Relaxed point defects in TiSi8N12 (Pm)

Each is one defect in a periodic cell, named by the atoms that it adds and removes. Nearby atoms may have rearranged, and its site needn't be the most stable one. Unless it was free, the lattice is the bulk crystal's, which may come from another functional.

One N vacancy (N95Si64Ti8, charge +1), loosely relaxed in r2SCAN:
167
Lattice="-3.771 -5.8624 6.6595 -3.771 5.8624 6.6595 -19.2955 0 -6.7611" pbc="T T T"
Si -18.942 -0.002 -4.202
Si -15.334 -1.465 -2.699
Si -15.342 1.465 -2.684
N -19.07 -2.924 -2.486
N -19.186 0.027 -2.49
N -19.187 2.906 -2.488
N -21.738 -1.451 -2.24
N -16.134 -0.004 -2.244
N -11.334 0.005 -2.192
N -8.559 -0.001 -2.227
N -13.755 -1.462 -1.98
N -13.763 1.466 -1.968
Ti -20.854 0.055 -1.693
Ti -20.855 2.878 -1.693
Ti -20.744 -2.922 -1.647
Si -5.35 0.003 -1.59
Si -12.927 0.001 -1.51
Ti -17.664 -2.935 -1.178
Ti -17.723 -0.004 -1.197
Si -9.94 0.001 -1.169
Ti -17.723 2.935 -1.197
N -9.906 -1.464 -0.222
N -9.904 1.467 -0.221
N -17.579 -1.453 -0.064
N -17.592 1.465 -0.078
N -17.579 4.383 -0.064
N -17.568 -4.396 -0.049
N -5.144 0.004 0.146
N -20.316 -2.937 0.235
N -12.765 -2.931 0.218
N -20.366 0 0.178
N -12.762 -0.001 0.221
N -20.367 2.93 0.178
N -12.762 2.931 0.221
Si -5.124 -1.468 1.078
Si -5.116 1.465 1.098
Si -20.331 -4.397 1.185
Si -20.341 -1.468 1.162
Si -12.729 -1.467 1.171
Si -20.337 1.465 1.151
Si -12.728 1.465 1.172
Si -20.341 4.398 1.163
Si -2.111 -1.47 1.43
Si -2.098 1.467 1.409
Si -9.74 -1.465 1.507
Si -9.74 1.466 1.508
Si -17.354 -1.462 1.64
Si -17.35 1.466 1.628
Si -17.354 4.393 1.64
Si -17.354 -4.397 1.653
N -1.261 0.003 1.874
N -21.876 -4.396 2.022
N -8.905 -2.931 1.955
N -21.875 -1.47 2.002
N -8.903 0.001 1.958
N -21.871 1.465 1.984
N -8.903 2.932 1.958
N -21.875 4.401 2.002
N -16.522 -2.927 2.09
N -6.499 -1.464 2.149
N -3.717 -1.467 2.102
N -16.518 0.003 2.079
N -6.5 1.466 2.147
N -3.683 1.465 2.126
N -16.518 2.928 2.079
N -14.122 -4.397 2.218
N -11.333 -4.397 2.196
N -18.977 -1.453 2.234
N -14.12 -1.466 2.219
N -11.33 -1.466 2.199
N -18.975 1.466 2.219
N -14.118 1.466 2.22
N -11.329 1.465 2.198
N -18.977 4.385 2.234
N -14.12 4.397 2.219
N -11.33 4.396 2.199
N -18.971 -4.397 2.256
Si -22.713 -2.928 2.459
Si -22.696 0.001 2.462
Si -22.696 2.93 2.461
Si -7.314 0.001 2.648
Si -7.314 2.931 2.648
Si -14.91 -2.93 2.747
Si -7.317 -2.932 2.651
Si -14.909 0.001 2.744
Si -14.909 2.931 2.745
Si -4.006 -1.476 3.801
Si -3.933 1.466 3.839
Si -11.538 -4.397 3.919
Si -11.533 -1.465 3.921
Si -11.53 1.466 3.921
Si -11.533 4.397 3.922
Si -19.104 -1.467 3.961
Si -19.093 1.465 3.951
N -22.84 -0.006 4.174
N -4.801 -2.928 4.317
N -19.905 -2.927 4.416
N -12.329 -2.93 4.432
N -7.535 -2.93 4.375
N -25.51 -1.478 4.42
N -19.868 0.004 4.418
N -12.325 0.002 4.436
N -7.513 0.001 4.375
N -4.739 0.013 4.368
N -19.869 2.927 4.418
N -12.325 2.93 4.436
N -7.512 2.933 4.375
N -4.738 2.92 4.368
N -15.105 -2.933 4.468
N -15.103 -0.002 4.465
N -25.522 1.466 4.476
N -15.103 2.936 4.465
N -9.95 -4.397 4.629
N -9.942 -1.465 4.628
N -9.933 1.466 4.617
N -9.942 4.397 4.629
N -17.526 -1.469 4.68
N -17.517 1.466 4.671
Ti -24.515 -0.009 5.013
Si -16.698 -2.932 5.149
Si -9.121 -2.934 5.07
Si -16.696 -0.002 5.144
Si -9.11 0 5.064
Si -16.697 2.933 5.144
Si -9.109 2.932 5.064
Si -6.153 -2.926 5.403
Si -6.139 0.008 5.42
Si -6.139 2.926 5.42
Si -13.711 -2.93 5.49
Ti -21.435 0.004 5.482
Si -13.709 0.001 5.489
Si -13.709 2.933 5.489
N -6.083 -4.395 6.35
N -13.677 -1.465 6.437
N -6.078 -1.463 6.36
N -13.679 1.467 6.436
N -6.076 1.467 6.371
N -6.078 4.397 6.36
N -8.915 -2.936 6.805
N -8.923 0.001 6.797
N -8.923 2.929 6.797
N -24.086 0.005 6.895
N -16.536 -0.001 6.877
Si -8.895 -1.464 7.737
Si -8.892 1.465 7.744
Si -16.5 -1.465 7.831
Si -16.502 1.465 7.828
Si -5.883 -1.46 8.089
Si -5.877 1.466 8.102
Si -13.511 -1.465 8.166
Si -13.512 1.466 8.165
N -5.032 -2.932 8.534
N -5.018 -0.001 8.536
N -5.018 2.933 8.535
N -12.676 0 8.614
N -20.293 -0.004 8.75
N -10.27 -1.466 8.809
N -7.488 -1.465 8.761
N -10.277 1.466 8.801
N -7.483 1.465 8.772
Si -11.088 0.002 9.31
Si -18.681 -0.001 9.407
Si -7.777 -1.454 10.46
Si -7.771 1.466 10.478
N -11.306 0.002 11.035
N -8.573 -0.002 10.976
Si -9.925 -0.002 12.063

One N vacancy (N95Si64Ti8, charge -1, atomic moments summing to 1.6 μB), loosely relaxed in r2SCAN:
167
Lattice="-3.771 -5.8624 6.6595 -3.771 5.8624 6.6595 -19.2955 0 -6.7611" pbc="T T T"
Si -18.915 0.001 -4.205
Si -11.147 0.001 -3.905
Si -15.346 -1.464 -2.689
Si -15.351 1.465 -2.687
N -19.096 -2.929 -2.506
N -19.102 0.021 -2.501
N -19.102 2.912 -2.502
N -21.774 -1.401 -2.214
N -16.115 -0.002 -2.222
N -11.337 0.003 -2.182
N -8.564 0.001 -2.218
N -13.756 -1.465 -1.963
N -13.758 1.466 -1.962
Ti -20.785 -2.875 -1.663
Ti -20.816 0.192 -1.686
Ti -20.815 2.738 -1.687
Si -5.348 0.004 -1.588
Si -12.937 0.001 -1.506
Ti -17.712 -2.93 -1.182
Ti -17.726 0.001 -1.179
Si -9.946 0.001 -1.162
Ti -17.726 2.931 -1.179
N -9.91 -1.464 -0.215
N -9.91 1.467 -0.215
N -17.563 -4.396 -0.052
N -17.562 -1.47 -0.05
N -17.55 1.466 -0.05
N -17.562 4.403 -0.05
N -5.155 0.003 0.139
N -20.279 -2.927 0.217
N -12.764 -2.931 0.231
N -20.269 0.005 0.21
N -12.765 0 0.231
N -20.269 2.925 0.21
N -12.765 2.931 0.231
Si -20.317 -1.456 1.149
Si -5.117 -1.467 1.076
Si -20.316 1.466 1.149
Si -5.102 1.465 1.106
Si -20.317 4.386 1.148
Si -20.319 -4.397 1.151
Si -12.735 -1.466 1.18
Si -12.735 1.465 1.179
Si -2.105 -1.465 1.42
Si -2.094 1.466 1.414
Si -9.744 -1.465 1.516
Si -9.744 1.466 1.516
Si -17.358 -4.396 1.644
Si -17.357 -1.465 1.644
Si -17.354 1.466 1.645
Si -17.357 4.397 1.644
N -1.238 0 1.849
N -21.863 -4.397 1.97
N -8.915 -2.931 1.96
N -21.86 -1.464 1.978
N -8.915 0 1.962
N -21.863 1.466 1.976
N -8.915 2.932 1.962
N -21.86 4.396 1.978
N -16.517 -2.931 2.102
N -6.518 -1.465 2.122
N -3.716 -1.471 2.089
N -16.516 -0.001 2.103
N -6.525 1.466 2.114
N -3.685 1.465 2.111
N -16.516 2.932 2.103
N -14.119 -4.396 2.234
N -11.337 -4.397 2.205
N -14.118 -1.466 2.234
N -11.337 -1.466 2.207
N -14.118 1.466 2.235
N -11.337 1.465 2.205
N -14.118 4.398 2.234
N -11.337 4.396 2.207
N -18.968 -4.397 2.253
N -18.966 -1.464 2.253
N -18.962 1.466 2.256
N -18.966 4.396 2.253
Si -22.69 0.001 2.448
Si -22.69 2.932 2.448
Si -22.686 -2.931 2.454
Si -7.314 -2.93 2.647
Si -7.311 0.003 2.645
Si -7.311 2.929 2.645
Si -14.918 -2.931 2.755
Si -14.916 0 2.755
Si -14.916 2.932 2.755
Si -4 -1.454 3.804
Si -11.539 -4.396 3.928
Si -11.537 -1.466 3.929
Si -11.537 1.466 3.927
Si -3.852 1.465 3.877
Si -11.538 4.398 3.929
Si -19.117 -1.467 3.971
Si -19.112 1.465 3.971
N -22.868 -0.001 4.154
N -4.822 -2.928 4.279
N -4.802 0.013 4.299
N -4.803 2.918 4.298
N -19.887 -2.93 4.438
N -12.335 -2.931 4.442
N -7.542 -2.931 4.368
N -25.546 -1.531 4.447
N -19.879 0.001 4.439
N -12.332 0.001 4.443
N -7.534 0 4.366
N -19.879 2.93 4.439
N -12.332 2.931 4.443
N -7.534 2.934 4.366
N -15.108 -2.931 4.478
N -15.106 0.001 4.477
N -25.539 1.465 4.488
N -15.106 2.934 4.478
N -9.954 -4.396 4.626
N -9.951 -1.467 4.629
N -9.948 1.466 4.619
N -9.952 4.399 4.629
N -17.527 -1.466 4.697
N -17.524 1.466 4.698
Ti -24.556 -0.058 4.996
Si -9.119 -2.934 5.072
Si -9.114 0 5.063
Si -9.115 2.932 5.063
Si -16.708 -2.931 5.153
Si -16.706 -0.001 5.153
Si -16.706 2.932 5.153
Si -6.144 -2.928 5.392
Si -6.134 0.007 5.391
Si -6.134 2.927 5.391
Si -13.717 -2.93 5.498
Ti -21.483 0 5.478
Si -13.716 0.001 5.498
Si -13.715 2.933 5.498
N -6.084 -4.396 6.339
N -6.089 -1.464 6.344
N -6.094 1.467 6.349
N -6.089 4.397 6.344
N -13.681 -1.464 6.445
N -13.681 1.467 6.445
N -8.926 -2.935 6.799
N -8.937 0.001 6.791
N -8.937 2.929 6.791
N -24.05 -0.005 6.876
N -16.535 -0.001 6.89
Si -8.888 -1.465 7.736
Si -8.888 1.465 7.74
Si -16.506 -1.466 7.839
Si -16.506 1.465 7.838
Si -5.876 -1.465 8.079
Si -5.874 1.466 8.08
Si -13.515 -1.465 8.176
Si -13.515 1.466 8.175
N -5.009 -2.93 8.508
N -5.016 0 8.51
N -5.016 2.932 8.51
N -12.686 0.001 8.62
N -7.487 -1.462 8.748
N -10.289 -1.465 8.781
N -20.288 0.001 8.761
N -10.292 1.466 8.78
N -7.482 1.465 8.759
Si -11.085 0.001 9.307
Si -7.771 -1.478 10.463
Si -7.768 1.465 10.472
N -8.593 -0.003 10.938
N -11.313 0.003 11.027
Si -9.915 -0.002 12.051

One Ti vacancy (N96Si64Ti7, charge -4), loosely relaxed in r2SCAN:
167
Lattice="-3.771 -5.8624 6.6595 -3.771 5.8624 6.6595 -19.2955 0 -6.7611" pbc="T T T"
Si -18.908 0.003 -4.224
Si -11.169 0 -3.891
N -19.068 -2.943 -2.552
Si -15.419 -1.411 -2.629
N -19.001 0.009 -2.572
Si -15.419 1.409 -2.629
N -19.068 2.953 -2.553
N -21.764 -1.443 -2.248
N -11.34 0.001 -2.163
N -8.562 0 -2.198
N -21.765 1.445 -2.248
N -16.165 -0.001 -2.102
N -13.759 -1.465 -1.944
N -13.759 1.464 -1.944
Ti -20.772 -2.761 -1.682
Ti -20.772 2.762 -1.682
Si -5.339 0 -1.608
Si -12.964 -0.001 -1.5
Ti -17.727 -2.916 -1.18
Si -9.958 0.001 -1.153
Ti -17.729 2.915 -1.183
Ti -18.251 -0.001 -0.993
N -9.908 -1.464 -0.203
N -9.908 1.466 -0.202
N -17.547 -4.407 -0.026
N -17.533 -1.525 -0.023
N -17.537 1.524 -0.023
N -17.546 4.405 -0.027
N -5.182 0 0.11
N -20.218 -2.912 0.224
N -12.762 -2.931 0.248
N -20.024 0 0.24
N -12.763 -0.001 0.249
N -20.219 2.914 0.224
N -12.762 2.929 0.248
Si -20.301 -4.376 1.141
Si -5.108 -1.464 1.067
Si -20.263 -1.423 1.12
Si -20.263 1.424 1.12
Si -5.107 1.464 1.067
Si -20.302 4.378 1.142
Si -12.75 -1.466 1.19
Si -12.749 1.464 1.19
Si -2.09 -1.461 1.415
Si -2.09 1.463 1.415
Si -9.751 -1.465 1.528
Si -9.751 1.465 1.528
Si -17.366 -1.477 1.647
Si -17.366 1.475 1.647
Si -17.388 -4.397 1.667
Si -17.388 4.396 1.666
N -1.228 0.001 1.775
N -21.872 -4.388 1.892
N -21.837 -1.451 1.927
N -21.837 1.455 1.928
N -21.871 4.392 1.894
N -8.925 -2.932 1.967
N -8.927 0 1.969
N -8.925 2.932 1.967
N -16.516 -2.943 2.14
N -6.543 -1.466 2.076
N -3.718 -1.466 2.059
N -16.517 0 2.122
N -6.542 1.466 2.076
N -3.718 1.465 2.059
N -16.516 2.942 2.138
N -11.344 -4.397 2.217
N -11.344 -1.467 2.217
N -11.344 1.466 2.217
N -11.344 4.396 2.217
N -18.982 -4.409 2.294
N -14.114 -4.4 2.26
N -18.942 -1.498 2.3
N -14.114 -1.468 2.262
N -18.943 1.497 2.301
N -14.114 1.468 2.262
N -18.981 4.408 2.293
N -14.114 4.399 2.26
Si -22.659 -2.924 2.418
Si -22.655 0.002 2.423
Si -22.658 2.928 2.419
Si -7.306 -2.929 2.636
Si -7.306 0.001 2.637
Si -7.306 2.93 2.636
Si -14.934 -2.935 2.77
Si -14.937 0 2.762
Si -14.934 2.934 2.769
Si -3.942 -1.449 3.807
Si -3.943 1.449 3.807
Si -11.542 -4.397 3.938
Si -11.544 -1.465 3.937
Si -11.544 1.466 3.937
Si -11.542 4.397 3.938
Si -19.123 -1.478 3.991
Si -19.123 1.476 3.991
N -22.856 0.004 4.127
N -4.855 -2.93 4.222
N -4.867 0.001 4.208
N -4.855 2.931 4.221
N -7.547 -2.926 4.35
N -7.547 2.93 4.35
N -7.551 0.002 4.35
N -19.863 -2.932 4.483
N -15.107 -2.932 4.498
N -12.332 -2.931 4.462
N -25.535 -1.491 4.495
N -19.866 -0.001 4.472
N -15.106 0.001 4.493
N -12.333 0 4.459
N -25.535 1.493 4.495
N -19.863 2.931 4.483
N -15.107 2.933 4.497
N -12.332 2.932 4.462
N -9.95 -4.395 4.612
N -9.956 -1.464 4.62
N -9.956 1.464 4.62
N -9.95 4.396 4.612
N -17.519 -1.465 4.733
N -17.519 1.464 4.732
Ti -24.531 0.001 5
Si -9.115 -2.928 5.056
Si -9.115 0.001 5.059
Si -9.115 2.929 5.056
Si -16.726 -2.94 5.158
Si -16.716 -0.001 5.165
Si -16.726 2.94 5.158
Si -6.13 -2.929 5.37
Si -6.127 0.001 5.361
Si -6.13 2.932 5.37
Si -13.726 -2.931 5.509
Ti -21.496 0 5.5
Si -13.725 0.001 5.507
Si -13.726 2.933 5.509
N -6.102 -4.392 6.317
N -6.105 -1.46 6.318
N -6.105 1.463 6.318
N -6.102 4.395 6.317
N -13.678 -1.464 6.457
N -13.678 1.466 6.457
N -8.945 -2.928 6.777
N -8.936 0 6.783
N -8.945 2.927 6.777
N -23.992 0.001 6.867
N -16.528 -0.001 6.91
Si -8.869 -1.467 7.736
Si -8.869 1.467 7.736
Si -16.519 -1.467 7.85
Si -16.519 1.466 7.85
Si -5.852 -1.466 8.058
Si -5.852 1.468 8.058
Si -13.522 -1.466 8.188
Si -13.522 1.466 8.188
N -4.998 -2.924 8.457
N -5.003 0.001 8.48
N -4.998 2.926 8.458
N -12.695 0 8.627
N -10.303 -1.465 8.746
N -7.471 -1.465 8.741
N -10.303 1.465 8.746
N -7.471 1.464 8.741
N -20.296 -0.001 8.794
Si -11.077 0.001 9.294
Si -7.735 -1.482 10.474
Si -7.735 1.483 10.474
N -8.592 0.001 10.906
N -11.308 0.002 11.008
Si -9.894 0.001 12.037

One Ti vacancy (N96Si64Ti7, charge -3, atomic moments summing to 0.7 μB), loosely relaxed in r2SCAN:
167
Lattice="-3.771 -5.8624 6.6595 -3.771 5.8624 6.6595 -19.2955 0 -6.7611" pbc="T T T"
Si -18.893 0.004 -4.333
Si -11.173 -0.001 -3.887
Si -15.438 -1.417 -2.651
Si -15.438 1.414 -2.65
N -19.039 -2.92 -2.573
N -18.902 0.016 -2.636
N -19.04 2.94 -2.575
N -21.722 -1.434 -2.251
N -21.721 1.438 -2.254
N -16.247 -0.002 -2.157
N -11.355 0 -2.16
N -8.573 0 -2.196
N -13.795 -1.457 -1.94
N -13.795 1.454 -1.94
Ti -20.758 -2.783 -1.708
Ti -20.758 2.787 -1.709
Si -5.344 0 -1.6
Si -12.975 -0.001 -1.495
Ti -17.731 -2.908 -1.182
Ti -17.732 2.904 -1.185
Si -9.967 0 -1.147
Ti -18.267 -0.002 -0.897
N -9.918 -1.464 -0.196
N -9.918 1.465 -0.196
N -17.551 -4.396 -0.037
N -17.521 -1.494 -0.009
N -17.526 1.49 -0.009
N -17.55 4.392 -0.039
N -5.176 0 0.12
N -20.188 -2.908 0.195
N -12.777 -2.93 0.25
N -19.979 0.001 0.229
N -20.19 2.911 0.195
N -12.775 -0.002 0.252
N -12.777 2.926 0.25
Si -20.278 -4.376 1.107
Si -5.109 -1.464 1.076
Si -20.254 -1.444 1.117
Si -20.254 1.446 1.116
Si -5.109 1.464 1.075
Si -20.278 4.378 1.107
Si -12.755 -1.467 1.198
Si -12.755 1.463 1.198
Si -2.099 -1.466 1.419
Si -2.099 1.47 1.419
Si -9.754 -1.465 1.535
Si -9.754 1.465 1.535
Si -17.381 -4.398 1.66
Si -17.357 -1.476 1.673
Si -17.358 1.473 1.673
Si -17.381 4.394 1.659
N -21.862 -4.384 1.838
N -1.225 0.002 1.786
N -21.861 4.391 1.84
N -21.834 -1.446 1.897
N -21.834 1.453 1.899
N -8.924 -2.931 1.972
N -8.926 0 1.973
N -8.924 2.931 1.972
N -16.521 -2.945 2.143
N -6.537 -1.466 2.091
N -3.716 -1.465 2.072
N -16.519 -0.001 2.144
N -6.537 1.466 2.09
N -3.716 1.465 2.072
N -16.521 2.942 2.141
N -11.349 -4.397 2.22
N -11.349 -1.468 2.221
N -11.349 1.464 2.221
N -11.349 4.394 2.22
N -18.981 -4.408 2.279
N -14.122 -4.401 2.265
N -18.947 -1.491 2.3
N -14.122 -1.47 2.27
N -18.947 1.49 2.3
N -14.122 1.467 2.27
N -18.981 4.406 2.279
N -14.122 4.399 2.265
Si -22.653 -2.923 2.391
Si -22.658 0.004 2.404
Si -22.653 2.931 2.392
Si -7.307 -2.929 2.644
Si -7.308 0 2.643
Si -7.307 2.93 2.644
Si -14.935 -2.938 2.78
Si -14.932 -0.001 2.78
Si -14.935 2.936 2.78
Si -3.922 -1.444 3.822
Si -3.921 1.446 3.822
Si -11.549 -4.397 3.942
Si -11.547 -1.466 3.942
Si -11.548 1.466 3.942
Si -11.549 4.397 3.942
Si -19.129 -1.475 3.995
Si -19.129 1.472 3.995
N -22.837 0.008 4.108
N -4.832 -2.921 4.244
N -4.839 0.002 4.235
N -4.832 2.924 4.244
N -7.546 -2.928 4.359
N -7.549 0.002 4.358
N -7.546 2.932 4.359
N -19.881 -2.933 4.471
N -15.121 -2.939 4.505
N -12.343 -2.931 4.465
N -25.524 -1.485 4.478
N -19.878 -0.001 4.469
N -15.11 0 4.505
N -12.339 0 4.465
N -25.524 1.489 4.479
N -19.88 2.93 4.471
N -15.121 2.939 4.505
N -12.343 2.931 4.465
N -9.957 -4.396 4.621
N -9.959 -1.465 4.626
N -9.959 1.466 4.626
N -9.957 4.397 4.621
N -17.531 -1.467 4.731
N -17.531 1.465 4.731
Ti -24.52 0.002 4.969
Si -9.117 -2.93 5.062
Si -9.118 0 5.064
Si -9.117 2.931 5.062
Si -16.741 -2.947 5.164
Si -16.721 -0.001 5.17
Si -16.741 2.944 5.163
Si -6.127 -2.928 5.373
Si -6.124 0.002 5.365
Si -6.126 2.932 5.373
Si -13.733 -2.932 5.516
Ti -21.501 -0.002 5.497
Si -13.726 0 5.518
Si -13.734 2.933 5.516
N -6.096 -4.391 6.327
N -6.103 -1.46 6.322
N -6.102 1.465 6.322
N -6.096 4.395 6.327
N -13.686 -1.466 6.465
N -13.686 1.467 6.465
N -8.942 -2.929 6.784
N -23.975 0.001 6.838
N -8.937 0 6.788
N -8.942 2.929 6.784
N -16.541 -0.002 6.913
Si -8.874 -1.467 7.738
Si -8.874 1.467 7.739
Si -16.524 -1.469 7.855
Si -16.524 1.465 7.855
Si -5.862 -1.464 8.059
Si -5.862 1.467 8.06
Si -13.524 -1.466 8.195
Si -13.524 1.466 8.196
N -4.998 -2.921 8.46
N -5.006 0.002 8.481
N -4.998 2.925 8.462
N -12.694 0 8.632
N -7.475 -1.465 8.747
N -7.475 1.465 8.748
N -10.3 -1.465 8.759
N -20.301 -0.002 8.783
N -10.3 1.465 8.759
Si -11.079 0.001 9.304
Si -7.739 -1.481 10.477
Si -7.739 1.483 10.477
N -8.587 0.002 10.918
N -11.31 0.002 11.02
Si -9.896 0.002 12.043

One interstitial N atom (N97Si64Ti8, charge +1), loosely relaxed in r2SCAN:
169
Lattice="-3.771 -5.8624 6.6595 -3.771 5.8624 6.6595 -19.2955 0 -6.7611" pbc="T T T"
Si -18.919 0.01 -4.439
Si -11.141 0.002 -3.892
Si -15.34 -1.464 -2.69
N -19.059 0.174 -2.676
Si -15.336 1.466 -2.7
N -19.06 2.755 -2.675
N -19.068 -2.811 -2.542
N -16.133 0.004 -2.253
N -21.786 -1.42 -2.187
N -11.351 0.001 -2.176
N -8.582 0.002 -2.215
N -21.887 1.466 -2.134
N -13.771 -1.462 -1.958
N -19.108 1.465 -2.036
N -13.768 1.466 -1.969
Ti -20.762 -2.909 -1.71
Ti -20.78 0.057 -1.669
Ti -20.781 2.874 -1.668
Si -5.37 0 -1.606
Si -12.943 0.002 -1.496
Ti -17.692 -2.904 -1.17
Si -9.958 0.002 -1.154
Ti -17.674 0.071 -1.142
Ti -17.674 2.861 -1.141
N -9.921 -1.461 -0.207
N -9.929 1.467 -0.211
N -17.572 -4.396 -0.07
N -17.529 -1.424 -0.051
N -17.528 4.356 -0.051
N -17.298 1.466 0.022
N -5.17 -0.001 0.127
N -20.221 -2.919 0.157
N -12.786 -2.931 0.238
N -20.222 0.007 0.189
N -12.788 0.001 0.235
N -20.219 2.924 0.19
N -12.788 2.93 0.235
Si -20.25 -4.397 1.087
Si -20.272 -1.469 1.128
Si -5.146 -1.466 1.069
Si -5.153 1.465 1.061
Si -20.272 4.399 1.129
Si -12.746 -1.465 1.184
Si -20.275 1.466 1.162
Si -12.751 1.465 1.185
Si -2.138 -1.479 1.393
Si -2.156 1.467 1.378
Si -9.764 -1.463 1.52
Si -9.767 1.467 1.517
Si -17.336 -4.396 1.637
Si -17.332 -1.461 1.662
Si -17.289 1.466 1.719
Si -17.332 4.392 1.663
N -21.865 -4.397 1.789
N -1.272 0.002 1.796
N -21.863 -1.471 1.884
N -21.864 4.402 1.881
N -8.933 -2.929 1.965
N -8.933 0.003 1.962
N -21.851 1.465 1.958
N -8.933 2.931 1.962
N -16.514 -2.934 2.092
N -6.531 -1.464 2.123
N -3.727 -1.467 2.092
N -6.531 1.467 2.125
N -3.735 1.465 2.09
N -18.962 -4.396 2.232
N -14.127 -4.396 2.243
N -11.353 -4.397 2.21
Si -22.69 -2.942 2.222
N -18.961 -1.469 2.245
N -14.121 -1.467 2.248
N -11.352 -1.465 2.209
N -16.515 -0.02 2.173
N -11.355 1.465 2.209
N -16.515 2.951 2.174
N -18.961 4.401 2.245
N -14.121 4.399 2.248
N -11.352 4.396 2.21
N -18.939 1.465 2.251
N -14.128 1.466 2.251
Si -22.689 -0.011 2.404
Si -22.689 2.943 2.403
Si -7.337 -2.93 2.634
Si -7.341 0.001 2.639
Si -7.341 2.932 2.639
Si -14.912 -2.932 2.768
Si -14.898 -0.006 2.791
Si -14.899 2.938 2.792
Si -4.036 -1.461 3.793
Si -4.092 1.466 3.782
Si -11.561 -4.396 3.93
Si -11.563 -1.466 3.929
Si -11.564 1.466 3.928
Si -11.563 4.398 3.929
Si -19.112 -1.467 3.97
Si -19.104 1.465 3.977
N -22.839 -0.119 4.119
N -4.816 -2.933 4.299
N -4.865 -0.009 4.267
N -4.866 2.941 4.267
N -19.904 -2.935 4.407
N -12.353 -2.931 4.445
N -7.557 -2.925 4.356
N -19.894 0 4.42
N -12.353 0 4.444
N -7.571 0.005 4.36
N -25.523 1.466 4.434
N -19.894 2.932 4.42
N -12.353 2.933 4.444
N -7.57 2.93 4.36
N -15.123 -2.928 4.484
N -25.557 -1.512 4.475
N -15.113 0.001 4.502
N -15.112 2.934 4.503
N -9.969 -4.396 4.624
N -9.973 -1.466 4.627
N -9.979 1.467 4.63
N -9.974 4.398 4.627
N -17.543 -1.469 4.702
N -17.535 1.466 4.705
Ti -24.534 -0.022 4.95
Si -9.142 -2.93 5.054
Si -9.152 0.002 5.059
Si -9.151 2.931 5.059
Si -16.714 -2.932 5.164
Si -16.71 -0.002 5.166
Si -16.71 2.934 5.166
Si -6.175 -2.926 5.378
Si -6.19 0.002 5.382
Si -6.191 2.931 5.383
Si -13.729 -2.93 5.506
Ti -21.463 -0.026 5.49
Si -13.72 0.002 5.517
Si -13.72 2.933 5.517
N -6.117 -4.395 6.321
N -6.11 -1.46 6.331
N -6.101 1.466 6.336
N -6.11 4.393 6.331
N -13.692 -1.466 6.453
N -13.685 1.467 6.457
N -8.941 -2.93 6.786
N -23.991 -0.013 6.818
N -8.94 0 6.789
N -8.94 2.931 6.789
N -16.558 -0.001 6.897
Si -8.916 -1.465 7.728
Si -8.912 1.465 7.73
Si -16.517 -1.466 7.843
Si -16.518 1.465 7.844
Si -5.909 -1.453 8.053
Si -5.893 1.466 8.064
Si -13.535 -1.466 8.179
Si -13.535 1.467 8.183
N -5.042 -2.932 8.456
N -5.024 -0.001 8.504
N -5.024 2.932 8.505
N -12.704 0 8.624
N -7.493 1.465 8.749
N -10.302 -1.466 8.783
N -7.498 -1.466 8.752
N -20.285 0.004 8.751
N -10.298 1.466 8.786
Si -11.108 0 9.294
Si -7.806 -1.47 10.453
Si -7.791 1.465 10.452
N -11.328 -0.002 11.016
N -8.588 0.002 10.958
Si -9.946 -0.003 12.038
